Relaxed structures from a DFT study of an adatom of Sb on free-standing monolayer 1T-SnSe2

They can include metastable forms and reference structures, such as a clean host or a free molecule. Learned potentials proposed many of the starting structures, and made any amorphous part.

A slab (SbSe72Sn36, charge +2, net moment 1 μB), relaxed in HSE06:
109
Lattice="22.9362 0 0 -11.4681 19.8634 0 0 0 19" pbc="T T F"
Se 5.753 1.105 7.746
Se 9.562 1.102 7.731
Se 13.373 1.102 7.73
Se 17.182 1.105 7.744
Se 2.067 1.193 7.688
Se 20.869 1.193 7.686
Se 3.833 4.429 7.744
Se 7.656 4.42 7.715
Se 11.467 4.413 7.713
Se 15.279 4.42 7.713
Se 19.102 4.43 7.742
Se 5.735 7.73 7.728
Se 9.556 7.724 7.711
Se 13.379 7.725 7.71
Se 17.2 7.731 7.726
Se -3.819 11.038 7.748
Se 3.818 11.038 7.748
Se 7.64 11.031 7.727
Se 11.467 11.023 7.711
Se 15.294 11.032 7.726
Se 9.548 14.329 7.743
Se 13.387 14.329 7.743
Se 11.468 17.477 7.687
Se 0 4.394 7.826
Se -1.903 7.723 7.761
Se 1.903 7.722 7.762
Se -0.001 11.035 7.76
Se -1.912 14.347 7.762
Se 1.911 14.347 7.761
Se -5.732 14.355 7.763
Se 5.731 14.355 7.763
Se -7.663 17.667 7.828
Se -3.829 17.651 7.765
Se -0.001 17.652 7.751
Se 3.828 17.65 7.764
Se 7.661 17.666 7.827
Sn -0.001 0 8.533
Sn 7.698 -0.001 9.315
Sn 11.467 -0.001 9.306
Sn 15.237 -0.001 9.313
Sn 5.783 3.339 9.292
Sn 9.571 3.318 9.288
Sn 13.364 3.318 9.287
Sn 17.152 3.339 9.289
Sn 7.659 6.63 9.286
Sn 11.467 6.621 9.278
Sn 15.276 6.63 9.285
Sn -3.849 6.668 9.309
Sn 3.848 6.668 9.311
Sn -5.733 9.933 9.301
Sn -1.913 9.948 9.323
Sn 1.912 9.948 9.323
Sn 5.732 9.933 9.302
Sn 9.555 9.915 9.285
Sn 13.38 9.915 9.284
Sn -7.618 13.197 9.311
Sn -3.81 13.233 9.324
Sn -0.001 13.242 9.328
Sn 3.809 13.233 9.324
Sn 7.617 13.197 9.31
Sn 11.467 13.185 9.289
Sn -1.898 16.546 9.327
Sn 1.896 16.546 9.326
Sn 3.948 0.006 9.355
Sn 18.987 0.006 9.352
Sn 1.979 3.417 9.353
Sn 20.956 3.417 9.351
Sn -0.001 6.676 9.35
Sn 9.498 16.441 9.352
Sn 13.436 16.441 9.353
Sn -5.687 16.525 9.354
Sn 5.686 16.525 9.352
Se 9.559 5.52 10.848
Se 13.377 5.52 10.847
Se 11.468 8.826 10.846
Se 3.823 2.208 10.874
Se 7.65 2.214 10.864
Se 11.468 2.211 10.86
Se 15.285 2.214 10.862
Se 19.112 2.208 10.872
Se 5.742 5.52 10.862
Se 17.193 5.52 10.86
Se -1.937 5.57 10.913
Se 1.935 5.57 10.914
Se -3.832 8.842 10.882
Se 3.83 8.842 10.884
Se 7.647 8.827 10.857
Se 15.288 8.827 10.856
Se -0.001 8.852 10.905
Se -5.727 12.124 10.883
Se -1.911 12.139 10.895
Se 1.909 12.139 10.895
Se 5.726 12.125 10.884
Se 9.559 12.131 10.86
Se 13.376 12.13 10.86
Se -7.614 15.401 10.915
Se -3.803 15.437 10.908
Se -0.001 15.447 10.897
Se 3.802 15.437 10.907
Se 7.612 15.402 10.914
Se 11.467 15.448 10.872
Se -5.678 18.755 10.917
Se -1.896 18.76 10.888
Se 1.895 18.76 10.887
Se 5.676 18.755 10.915
Se -0.001 2.64 11.173
Se -9.183 18.544 11.174
Se 9.181 18.544 11.172
Sb -0.001 0.001 11.314

A slab (SbSe72Sn36, charge +2, net moment 1 μB), relaxed in HSE06:
109
Lattice="22.9362 0 0 -11.4681 19.8634 0 0 0 19" pbc="T T F"
Se 7.74 4.467 7.009
Se 19.02 4.466 7.009
Se 13.379 14.239 7.011
Se 9.547 1.091 7.143
Se 13.38 1.086 7.138
Se 17.213 1.091 7.143
Se 11.486 4.408 7.087
Se 15.273 4.408 7.087
Se -1.896 7.717 7.144
Se 5.72 7.717 7.145
Se 9.562 7.739 7.088
Se 13.379 7.723 7.072
Se 17.197 7.739 7.086
Se -3.808 11.04 7.136
Se 7.631 11.04 7.138
Se 11.457 11.02 7.087
Se 15.302 11.02 7.086
Se -5.729 14.357 7.141
Se 9.552 14.357 7.142
Se 5.663 1.075 7.247
Se 21.097 1.075 7.248
Se 1.912 7.687 7.197
Se 0.006 11.031 7.171
Se 3.817 11.031 7.172
Se -1.908 14.348 7.17
Se 1.912 14.343 7.177
Se 5.731 14.348 7.17
Se -0.002 17.649 7.17
Se 3.825 17.649 7.17
Se -7.653 17.732 7.244
Se -3.851 17.671 7.194
Se 7.674 17.671 7.195
Se 11.475 17.732 7.244
Se 0.061 4.361 7.251
Se 3.762 4.361 7.251
Se 1.911 1.103 7.484
Sn 5.937 3.425 8.525
Sn 20.822 3.424 8.526
Sn 13.38 16.324 8.53
Sn 11.481 6.626 8.646
Sn 15.278 6.626 8.646
Sn 13.38 9.916 8.646
Sn 9.619 3.312 8.662
Sn 13.38 3.307 8.68
Sn 17.141 3.312 8.661
Sn 7.68 6.67 8.662
Sn 19.079 6.67 8.661
Sn -5.734 9.93 8.678
Sn -1.911 9.945 8.717
Sn 1.911 9.941 8.749
Sn 5.734 9.945 8.718
Sn 9.557 9.931 8.68
Sn -3.808 13.232 8.715
Sn 0.004 13.242 8.741
Sn 3.819 13.242 8.742
Sn 7.631 13.232 8.717
Sn 11.441 13.187 8.66
Sn 15.318 13.187 8.659
Sn -1.901 16.544 8.747
Sn 1.911 16.546 8.742
Sn 5.723 16.544 8.747
Sn 0.014 19.852 8.717
Sn 3.808 19.852 8.717
Sn -0.02 6.657 8.759
Sn 3.843 6.657 8.759
Sn -5.71 16.513 8.755
Sn 9.533 16.513 8.756
Sn -3.778 19.858 8.756
Sn 7.601 19.858 8.757
Sn 1.911 3.384 8.894
Sn -7.578 19.82 8.887
Sn 11.4 19.82 8.888
Se 7.647 2.252 10.235
Se 19.111 2.251 10.236
Se -1.954 5.492 10.236
Se 5.776 5.491 10.237
Se 9.56 5.517 10.208
Se 13.38 5.527 10.222
Se 17.199 5.517 10.207
Se 11.479 8.82 10.222
Se 15.281 8.82 10.221
Se 13.38 12.133 10.207
Se -7.68 15.419 10.236
Se 11.503 15.419 10.236
Se 11.466 2.214 10.262
Se 15.293 2.214 10.261
Se -3.83 8.819 10.261
Se -0.019 8.829 10.314
Se 3.842 8.829 10.315
Se 7.653 8.819 10.262
Se -5.743 12.133 10.259
Se -1.916 12.133 10.295
Se 1.911 12.139 10.312
Se 5.738 12.134 10.296
Se 9.566 12.134 10.26
Se -3.828 15.429 10.311
Se 0.002 15.446 10.311
Se 3.821 15.446 10.312
Se 7.651 15.429 10.312
Se -1.898 18.772 10.313
Se 1.911 18.762 10.296
Se 5.721 18.772 10.313
Se 1.911 5.561 10.376
Se -5.692 18.734 10.371
Se 9.515 18.734 10.372
Se 0.021 2.19 10.601
Se 3.802 2.19 10.601
Se -9.557 18.776 10.593
Sb 1.912 1.096 11.991

A slab (SbSe72Sn36, net moment 1 μB), relaxed in HSE06:
109
Lattice="22.9362 0 0 -11.4681 19.8634 0 0 0 19" pbc="T T F"
Se 3.921 4.474 7.06
Se 9.554 14.233 7.06
Se 1.898 1.1 7.196
Se 5.728 1.101 7.176
Se 9.559 1.087 7.206
Se 13.368 1.095 7.232
Se 7.678 4.411 7.158
Se 11.486 4.402 7.2
Se 15.271 4.425 7.211
Se -1.911 7.731 7.244
Se 1.897 7.74 7.191
Se 5.748 7.743 7.153
Se 9.572 7.716 7.16
Se 13.398 7.714 7.198
Se 17.204 7.739 7.227
Se -3.828 11.05 7.224
Se -0.007 11.049 7.222
Se 3.808 11.044 7.196
Se 7.637 11.015 7.153
Se 11.487 11.009 7.155
Se 15.306 11.043 7.201
Se 1.897 14.346 7.224
Se -5.726 14.352 7.209
Se -1.918 14.351 7.228
Se 5.713 14.352 7.193
Se 13.379 14.354 7.173
Se -3.823 17.648 7.211
Se -7.657 17.665 7.192
Se -0.015 17.655 7.229
Se 3.817 17.654 7.248
Se 11.465 17.671 7.195
Se 17.207 1.002 7.28
Se -0.045 4.407 7.263
Se 19.204 4.46 7.278
Se 7.629 17.7 7.265
Se 20.941 1.151 7.412
Sn 2.085 3.412 8.545
Sn 9.556 16.353 8.546
Sn 5.785 3.312 8.708
Sn 7.661 6.625 8.718
Sn 3.845 6.665 8.715
Sn 5.733 9.933 8.741
Sn 9.562 9.917 8.717
Sn 7.619 13.202 8.715
Sn 11.493 13.199 8.706
Sn 9.567 3.305 8.76
Sn 13.363 3.3 8.794
Sn 17.12 3.359 8.776
Sn 11.476 6.617 8.753
Sn 15.292 6.641 8.791
Sn -3.839 6.659 8.827
Sn 0.008 6.665 8.798
Sn -5.733 9.946 8.784
Sn -1.913 9.946 8.797
Sn 1.907 9.949 8.769
Sn 13.39 9.927 8.756
Sn -7.64 13.243 8.76
Sn -3.826 13.248 8.787
Sn -0.007 13.247 8.792
Sn 3.806 13.238 8.771
Sn -9.547 16.543 8.753
Sn 1.898 16.547 8.801
Sn 5.7 16.524 8.801
Sn -5.737 16.555 8.772
Sn -1.918 16.554 8.79
Sn -11.431 19.843 8.8
Sn -7.631 19.861 8.754
Sn -3.82 19.859 8.764
Sn -0.012 19.856 8.789
Sn 3.781 19.859 8.832
Sn -1.93 3.399 8.881
Sn 7.559 19.836 8.883
Se 3.81 2.254 10.249
Se 11.422 15.437 10.248
Se 7.625 2.222 10.317
Se 11.448 2.211 10.347
Se 1.95 5.501 10.271
Se 5.739 5.516 10.263
Se 9.546 5.531 10.304
Se 13.371 5.524 10.334
Se 3.832 8.822 10.313
Se 7.654 8.824 10.287
Se 11.453 8.833 10.302
Se 15.278 8.845 10.343
Se -5.742 12.149 10.345
Se 1.918 12.135 10.347
Se 5.745 12.134 10.314
Se 9.562 12.136 10.262
Se 13.358 12.149 10.313
Se -7.672 15.45 10.328
Se 7.68 15.424 10.273
Se -3.835 15.456 10.349
Se -5.748 18.783 10.33
Se -1.925 18.762 10.35
Se 15.196 2.184 10.393
Se -1.889 5.594 10.406
Se 17.176 5.614 10.39
Se 0.035 8.84 10.363
Se -3.832 8.858 10.371
Se -1.914 12.152 10.359
Se -0.013 15.444 10.362
Se 3.83 15.413 10.366
Se -9.491 18.722 10.358
Se 5.68 18.703 10.41
Se 1.881 18.754 10.376
Se 19.101 2.215 10.581
Se -0.044 2.281 10.576
Se 9.471 18.762 10.577
Sb 21.092 1.065 11.94

A slab (SbSe72Sn36, net moment 1 μB), relaxed in HSE06:
109
Lattice="22.9362 0 0 -11.4681 19.8634 0 0 0 19" pbc="T T F"
Se 5.734 7.715 7.54
Se 9.564 7.722 7.538
Se 3.811 11.043 7.54
Se 7.655 11.042 7.541
Se 5.73 1.099 7.62
Se 9.557 1.093 7.567
Se 13.387 1.102 7.575
Se 17.21 1.089 7.636
Se 2.023 1.159 7.634
Se 3.828 4.416 7.604
Se 7.642 4.412 7.556
Se 11.482 4.412 7.554
Se 15.294 4.411 7.579
Se 19.131 4.413 7.634
Se -1.905 7.717 7.587
Se 1.902 7.725 7.572
Se 13.388 7.716 7.552
Se 17.209 7.721 7.571
Se -3.827 11.042 7.562
Se 0.004 11.044 7.561
Se 11.468 11.041 7.554
Se 15.301 11.042 7.563
Se -5.73 14.348 7.59
Se -1.911 14.348 7.572
Se 1.907 14.341 7.563
Se 9.556 14.343 7.606
Se 5.73 14.357 7.575
Se 13.382 14.356 7.619
Se 11.477 17.533 7.636
Se -3.82 17.654 7.592
Se -0.007 17.657 7.567
Se 3.833 17.655 7.593
Se 20.911 1.171 7.657
Se -0.019 4.411 7.681
Se -7.665 17.666 7.684
Se 7.638 17.672 7.684
Sn 0.003 0 8.662
Sn 9.569 3.316 9.126
Sn 13.377 3.315 9.138
Sn 7.658 6.626 9.108
Sn 11.473 6.62 9.11
Sn 15.287 6.623 9.135
Sn 3.843 6.663 9.13
Sn -5.727 9.933 9.128
Sn -1.909 9.945 9.132
Sn 1.916 9.945 9.117
Sn 5.733 9.934 9.099
Sn 9.56 9.921 9.108
Sn 13.382 9.921 9.123
Sn -3.812 13.237 9.137
Sn 0.002 13.242 9.127
Sn 3.814 13.234 9.12
Sn 7.62 13.205 9.132
Sn -1.9 16.548 9.14
Sn 1.902 16.546 9.137
Sn 0.004 19.859 9.134
Sn 5.767 3.33 9.155
Sn 17.179 3.325 9.182
Sn 1.958 3.409 9.249
Sn -3.835 6.66 9.159
Sn 0.004 6.667 9.176
Sn -7.618 13.208 9.152
Sn 11.468 13.207 9.155
Sn -5.699 16.534 9.189
Sn 5.697 16.528 9.181
Sn -3.778 19.859 9.155
Sn 3.784 19.856 9.164
Sn -1.947 3.405 9.275
Sn -9.498 16.472 9.262
Sn 9.496 16.466 9.251
Sn 7.547 19.848 9.278
Sn -7.544 19.855 9.262
Se 7.662 2.216 10.708
Se 11.476 2.205 10.694
Se 15.266 2.208 10.725
Se 5.754 5.538 10.692
Se 9.566 5.533 10.677
Se 13.372 5.524 10.689
Se 17.191 5.542 10.722
Se 7.654 8.826 10.667
Se 11.461 8.816 10.675
Se 15.299 8.826 10.69
Se -3.834 8.853 10.708
Se 0.016 8.861 10.713
Se 3.835 8.852 10.683
Se -5.714 12.114 10.706
Se -1.902 12.148 10.699
Se 1.912 12.138 10.688
Se 5.721 12.118 10.685
Se 9.55 12.112 10.693
Se 13.382 12.121 10.705
Se -3.785 15.429 10.726
Se -0.003 15.438 10.702
Se 3.804 15.421 10.717
Se -1.88 18.756 10.71
Se 1.886 18.759 10.714
Se 3.86 2.22 10.766
Se 19.113 2.212 10.792
Se -1.948 5.616 10.769
Se 1.966 5.627 10.752
Se -7.599 15.358 10.768
Se 7.578 15.35 10.755
Se 11.478 15.415 10.768
Se 5.632 18.743 10.773
Se -5.63 18.767 10.769
Se 0.009 2.709 11.033
Se -9.135 18.518 11.013
Se 9.126 18.502 11.039
Sb 22.907 0.014 11.462

A slab (SbSe72Sn36, charge -1), relaxed in HSE06:
109
Lattice="22.9362 0 0 -11.4681 19.8634 0 0 0 19" pbc="T T F"
Se -3.842 11.05 7.545
Se 0.011 11.05 7.535
Se 3.806 11.045 7.528
Se 1.905 14.33 7.536
Se -0.022 17.666 7.546
Se 2.02 1.149 7.641
Se 5.724 1.102 7.633
Se 9.548 1.09 7.568
Se 13.382 1.104 7.562
Se 17.21 1.074 7.618
Se 3.84 4.429 7.612
Se 7.63 4.42 7.573
Se 11.482 4.422 7.563
Se 15.284 4.418 7.57
Se 19.143 4.422 7.617
Se -1.906 7.71 7.569
Se 1.908 7.723 7.564
Se 5.737 7.705 7.55
Se 9.562 7.722 7.559
Se 13.38 7.709 7.562
Se 17.203 7.723 7.561
Se 7.664 11.043 7.551
Se 11.455 11.045 7.573
Se 15.298 11.05 7.568
Se -5.742 14.342 7.588
Se 9.553 14.324 7.612
Se -1.919 14.351 7.551
Se 5.734 14.351 7.565
Se 13.376 14.355 7.633
Se 11.483 17.54 7.642
Se -3.823 17.665 7.588
Se 3.838 17.66 7.57
Se 20.917 1.166 7.657
Se -0.03 4.422 7.671
Se -7.682 17.677 7.687
Se 7.624 17.678 7.672
Sn 0.005 -0.002 8.676
Sn 9.565 3.316 9.139
Sn 13.378 3.313 9.133
Sn 7.655 6.627 9.13
Sn 11.471 6.62 9.127
Sn 15.288 6.621 9.132
Sn -3.834 6.66 9.141
Sn 3.841 6.665 9.136
Sn -5.73 9.934 9.12
Sn -1.911 9.947 9.109
Sn 1.914 9.946 9.101
Sn 5.73 9.934 9.106
Sn 9.557 9.921 9.13
Sn 13.379 9.922 9.138
Sn -3.817 13.24 9.122
Sn -0.001 13.243 9.099
Sn 3.812 13.233 9.102
Sn 7.617 13.204 9.136
Sn -1.906 16.55 9.123
Sn 1.899 16.546 9.11
Sn 0.001 19.859 9.121
Sn 3.784 19.855 9.142
Sn 5.761 3.331 9.174
Sn 17.185 3.321 9.167
Sn 0.004 6.668 9.165
Sn -7.623 13.211 9.16
Sn 11.464 13.209 9.174
Sn -5.709 16.539 9.192
Sn 5.696 16.527 9.166
Sn -3.784 19.86 9.16
Sn -1.945 3.407 9.27
Sn 1.956 3.415 9.256
Sn -9.504 16.475 9.275
Sn 9.489 16.462 9.257
Sn 7.546 19.845 9.271
Sn -7.552 19.857 9.276
Se 7.656 2.209 10.721
Se 11.487 2.195 10.693
Se 15.26 2.196 10.711
Se 5.748 5.544 10.709
Se 9.567 5.539 10.695
Se 13.377 5.519 10.692
Se 17.197 5.55 10.71
Se -3.838 8.848 10.692
Se 7.657 8.822 10.686
Se 11.455 8.809 10.695
Se 15.311 8.818 10.693
Se 0.02 8.862 10.697
Se 3.82 8.851 10.683
Se -5.711 12.114 10.7
Se 1.905 12.142 10.667
Se 5.713 12.129 10.683
Se 9.541 12.114 10.709
Se 13.384 12.129 10.721
Se -1.901 12.158 10.677
Se -3.775 15.422 10.717
Se -0.012 15.431 10.677
Se 3.804 15.415 10.698
Se -1.878 18.753 10.701
Se 1.887 18.764 10.693
Se 3.869 2.217 10.784
Se 19.118 2.206 10.787
Se -1.953 5.623 10.757
Se 1.96 5.651 10.756
Se -7.611 15.349 10.779
Se 7.554 15.341 10.757
Se 11.484 15.404 10.784
Se 5.623 18.743 10.758
Se -5.63 18.78 10.779
Se -0.004 2.712 11.048
Se -9.151 18.525 11.014
Se 9.12 18.511 11.05
Sb 22.873 0.036 11.472

A slab (SbSe72Sn36, charge -1), relaxed in HSE06:
109
Lattice="22.9362 0 0 -11.4681 19.8634 0 0 0 19" pbc="T T F"
Se 13.381 1.101 7.546
Se 11.479 4.421 7.538
Se 15.287 4.417 7.547
Se 9.553 7.724 7.541
Se 13.38 7.71 7.531
Se 17.21 7.724 7.544
Se 3.799 11.046 7.547
Se 7.653 11.044 7.547
Se 11.45 11.048 7.546
Se -3.834 11.051 7.541
Se 15.302 11.052 7.541
Se -0.022 17.663 7.544
Se 5.721 1.107 7.626
Se 9.546 1.089 7.555
Se 17.212 1.074 7.607
Se 2.017 1.158 7.641
Se 3.835 4.435 7.621
Se 7.623 4.423 7.565
Se 19.148 4.425 7.613
Se -1.901 7.714 7.578
Se 1.906 7.728 7.585
Se 5.727 7.709 7.558
Se 0.014 11.051 7.555
Se -5.737 14.345 7.572
Se 1.902 14.327 7.55
Se 5.725 14.35 7.569
Se 9.545 14.326 7.597
Se -1.915 14.35 7.555
Se 13.374 14.361 7.608
Se 11.48 17.547 7.628
Se -3.821 17.666 7.579
Se 3.835 17.657 7.569
Se 20.916 1.172 7.655
Se -0.029 4.428 7.683
Se -7.683 17.683 7.673
Se 7.619 17.68 7.665
Sn 0.003 0.001 8.673
Sn 7.682 -0.002 9.15
Sn 9.564 3.318 9.121
Sn 13.378 3.315 9.108
Sn 7.654 6.629 9.123
Sn 11.47 6.622 9.098
Sn 15.287 6.623 9.104
Sn -3.835 6.662 9.138
Sn -5.731 9.936 9.102
Sn -1.913 9.949 9.12
Sn 1.912 9.948 9.126
Sn 5.729 9.936 9.116
Sn 9.556 9.923 9.111
Sn 13.378 9.925 9.105
Sn -7.625 13.214 9.134
Sn -3.82 13.242 9.117
Sn -0.003 13.246 9.116
Sn 3.81 13.235 9.118
Sn 7.615 13.206 9.131
Sn 11.462 13.212 9.148
Sn 1.897 16.548 9.115
Sn -1.909 16.552 9.121
Sn -0.001 19.86 9.11
Sn 3.783 19.856 9.132
Sn 5.759 3.333 9.172
Sn 17.184 3.323 9.152
Sn 0.002 6.67 9.183
Sn 3.84 6.668 9.152
Sn -5.711 16.541 9.178
Sn 5.694 16.528 9.165
Sn 9.487 16.463 9.244
Sn -1.946 3.409 9.274
Sn 1.956 3.418 9.266
Sn -9.506 16.478 9.256
Sn 7.545 19.846 9.263
Sn -7.554 19.859 9.268
Se 7.66 2.211 10.711
Se 11.488 2.201 10.674
Se 15.256 2.202 10.694
Se 5.754 5.544 10.712
Se 9.573 5.542 10.676
Se 13.376 5.523 10.663
Se 17.188 5.553 10.694
Se 7.665 8.823 10.681
Se 11.458 8.81 10.667
Se 15.305 8.82 10.665
Se -3.849 8.85 10.688
Se 0.014 8.864 10.716
Se 3.824 8.853 10.702
Se -5.72 12.115 10.683
Se 1.904 12.147 10.688
Se 5.719 12.133 10.692
Se 9.547 12.114 10.692
Se 13.383 12.129 10.692
Se -1.911 12.162 10.685
Se -3.782 15.426 10.71
Se -0.016 15.439 10.685
Se 3.804 15.422 10.705
Se -1.88 18.758 10.693
Se 1.886 18.772 10.687
Se 3.871 2.216 10.784
Se 19.112 2.206 10.781
Se -1.96 5.624 10.764
Se 1.96 5.649 10.772
Se -7.615 15.349 10.758
Se 7.557 15.343 10.752
Se 11.485 15.404 10.764
Se 5.621 18.748 10.752
Se -5.632 18.781 10.768
Se -9.153 18.524 11.003
Se 9.117 18.51 11.041
Se -0.005 2.709 11.054
Sb 22.872 0.032 11.469

A slab (SbSe72Sn36, charge +2, net moment 1 μB), relaxed in rev-vdW-DF2:
109
Lattice="23.0873 0 0 -11.5437 19.9942 0 0 0 19" pbc="T T F"
Se 11.562 4.439 7.049
Se 15.374 4.439 7.049
Se 7.793 4.498 6.967
Se 19.143 4.499 6.967
Se 13.468 7.777 7.041
Se 13.468 14.324 6.98
Se 9.609 1.094 7.104
Se 13.468 1.09 7.102
Se 17.326 1.094 7.104
Se -1.908 7.774 7.111
Se 5.755 7.774 7.11
Se 9.626 7.794 7.055
Se 17.31 7.794 7.056
Se -3.834 11.115 7.116
Se 0.004 11.108 7.146
Se 3.843 11.108 7.145
Se 7.681 11.115 7.115
Se 11.532 11.093 7.062
Se 15.404 11.093 7.063
Se -1.921 14.44 7.146
Se 5.769 14.44 7.145
Se -5.765 14.451 7.118
Se 9.613 14.451 7.117
Se -0.002 17.763 7.139
Se 3.849 17.763 7.139
Se 5.692 1.069 7.209
Se 21.244 1.069 7.209
Se 0.073 4.392 7.209
Se 3.775 4.392 7.209
Se 1.924 7.742 7.162
Se 1.924 14.436 7.151
Se -3.877 17.784 7.162
Se 7.725 17.784 7.161
Se -7.703 17.855 7.216
Se 11.551 17.856 7.215
Se 1.924 1.109 7.465
Sn 5.968 3.443 8.507
Sn 20.968 3.443 8.507
Sn 13.468 16.433 8.519
Sn 11.556 6.67 8.648
Sn 15.379 6.67 8.649
Sn 9.679 3.334 8.655
Sn 13.468 3.329 8.682
Sn 17.257 3.334 8.655
Sn 7.729 6.712 8.66
Sn 19.207 6.711 8.661
Sn -5.771 9.995 8.697
Sn -1.923 10.012 8.731
Sn 5.771 10.012 8.73
Sn 9.619 9.995 8.696
Sn 13.468 9.981 8.657
Sn -3.833 13.319 8.734
Sn 7.681 13.319 8.733
Sn 11.517 13.274 8.671
Sn 15.418 13.274 8.672
Sn 0.014 19.983 8.72
Sn 3.834 19.983 8.72
Sn -0.019 6.704 8.76
Sn 3.867 6.704 8.76
Sn 1.924 10.009 8.76
Sn 0.004 13.33 8.756
Sn 3.843 13.33 8.756
Sn -5.746 16.622 8.766
Sn 9.593 16.622 8.765
Sn -1.912 16.653 8.759
Sn 1.924 16.655 8.751
Sn 5.76 16.653 8.758
Sn -3.803 19.988 8.758
Sn 7.651 19.988 8.757
Sn 1.924 3.411 8.907
Sn -7.627 19.952 8.91
Sn 11.475 19.952 8.909
Se 9.62 5.55 10.245
Se 17.315 5.55 10.245
Se 11.534 2.228 10.299
Se 15.401 2.228 10.299
Se 7.689 2.268 10.266
Se 19.246 2.268 10.266
Se -1.961 5.52 10.269
Se 5.81 5.52 10.268
Se 13.467 5.565 10.263
Se -3.85 8.869 10.31
Se 7.698 8.869 10.309
Se 11.557 8.873 10.271
Se 15.378 8.873 10.271
Se -5.783 12.22 10.315
Se -1.927 12.213 10.349
Se 5.775 12.213 10.348
Se 9.631 12.22 10.314
Se 13.467 12.215 10.258
Se -7.74 15.533 10.279
Se 11.588 15.533 10.278
Se 1.924 18.889 10.339
Se 1.924 5.607 10.419
Se -0.019 8.885 10.362
Se 3.867 8.885 10.362
Se 1.924 12.22 10.365
Se -3.855 15.532 10.365
Se 0.004 15.549 10.363
Se 3.844 15.548 10.362
Se 7.702 15.532 10.364
Se -5.723 18.856 10.42
Se -1.911 18.899 10.357
Se 5.759 18.899 10.357
Se 9.571 18.855 10.42
Se -0.003 2.224 10.641
Se 3.851 2.224 10.641
Se -9.62 18.879 10.642
Sb 1.924 1.112 12.033

A slab (SbSe72Sn36, charge +1), relaxed in rev-vdW-DF2:
109
Lattice="23.0873 0 0 -11.5437 19.9942 0 0 0 19" pbc="T T F"
Se 9.617 1.113 7.508
Se 13.469 1.112 7.506
Se 7.695 4.445 7.514
Se 11.541 4.443 7.5
Se 15.389 4.444 7.508
Se -1.91 7.772 7.533
Se 1.913 7.773 7.539
Se 5.771 7.774 7.517
Se 9.615 7.777 7.505
Se 13.467 7.777 7.5
Se 17.315 7.773 7.506
Se -3.846 11.108 7.503
Se 0.002 11.103 7.516
Se 3.847 11.108 7.513
Se 7.696 11.108 7.515
Se 11.541 11.106 7.511
Se 15.389 11.109 7.506
Se -1.927 14.442 7.511
Se 1.929 14.441 7.514
Se -5.769 14.453 7.528
Se 5.768 14.451 7.535
Se -3.857 17.765 7.529
Se 0 17.771 7.503
Se 3.857 17.763 7.531
Se 5.765 1.116 7.558
Se 17.322 1.114 7.555
Se 2.044 1.182 7.576
Se 21.044 1.181 7.574
Se 0 4.433 7.629
Se 3.846 4.439 7.562
Se 19.24 4.437 7.555
Se 9.622 14.444 7.557
Se 13.461 14.444 7.554
Se 11.542 17.635 7.573
Se -7.706 17.78 7.625
Se 7.704 17.779 7.627
Sn -0.001 0.001 8.638
Sn 9.628 3.338 9.112
Sn 13.457 3.339 9.108
Sn 5.807 3.354 9.146
Sn 17.279 3.354 9.139
Sn -3.867 6.704 9.132
Sn 3.865 6.705 9.142
Sn 7.705 6.67 9.117
Sn 11.543 6.665 9.105
Sn 15.381 6.67 9.108
Sn -5.769 9.999 9.103
Sn -1.926 10.009 9.117
Sn 1.925 10.009 9.123
Sn 5.768 9.999 9.115
Sn 9.619 9.986 9.115
Sn 13.467 9.986 9.109
Sn -7.671 13.294 9.13
Sn -3.839 13.323 9.113
Sn -0.001 13.33 9.111
Sn 3.838 13.323 9.121
Sn 7.67 13.294 9.138
Sn 11.543 13.288 9.141
Sn -1.914 16.658 9.113
Sn 1.913 16.658 9.116
Sn -3.805 19.991 9.132
Sn 0 19.99 9.104
Sn 3.805 19.991 9.131
Sn 19.135 -0.001 9.225
Sn -1.975 3.424 9.226
Sn 1.973 3.425 9.229
Sn -0.001 6.71 9.169
Sn -9.566 16.573 9.223
Sn -5.733 16.64 9.162
Sn 5.732 16.64 9.166
Sn 9.564 16.573 9.224
Sn -7.592 19.992 9.226
Se 7.714 2.232 10.731
Se 11.544 2.218 10.708
Se 15.372 2.233 10.727
Se 5.79 5.564 10.736
Se 9.626 5.556 10.711
Se 13.463 5.557 10.707
Se 17.295 5.565 10.728
Se -3.86 8.915 10.723
Se -0.003 8.92 10.745
Se 3.857 8.916 10.732
Se 7.694 8.888 10.716
Se 11.545 8.881 10.71
Se 15.394 8.888 10.707
Se -5.753 12.196 10.721
Se -1.924 12.221 10.718
Se 1.919 12.222 10.723
Se 5.751 12.197 10.731
Se 9.621 12.198 10.733
Se 13.468 12.198 10.728
Se -3.82 15.535 10.738
Se -0.001 15.55 10.717
Se 3.818 15.537 10.743
Se -1.894 18.878 10.722
Se 1.894 18.879 10.722
Se 3.866 2.232 10.784
Se 19.217 2.234 10.781
Se -1.964 5.63 10.782
Se 1.96 5.631 10.786
Se -7.648 15.48 10.777
Se 7.647 15.482 10.782
Se 11.543 15.529 10.78
Se -5.687 18.877 10.779
Se 5.686 18.879 10.78
Se -0.002 2.721 11.036
Se -9.186 18.631 11.033
Se 9.187 18.634 11.034
Sb 0.001 -0.001 11.5
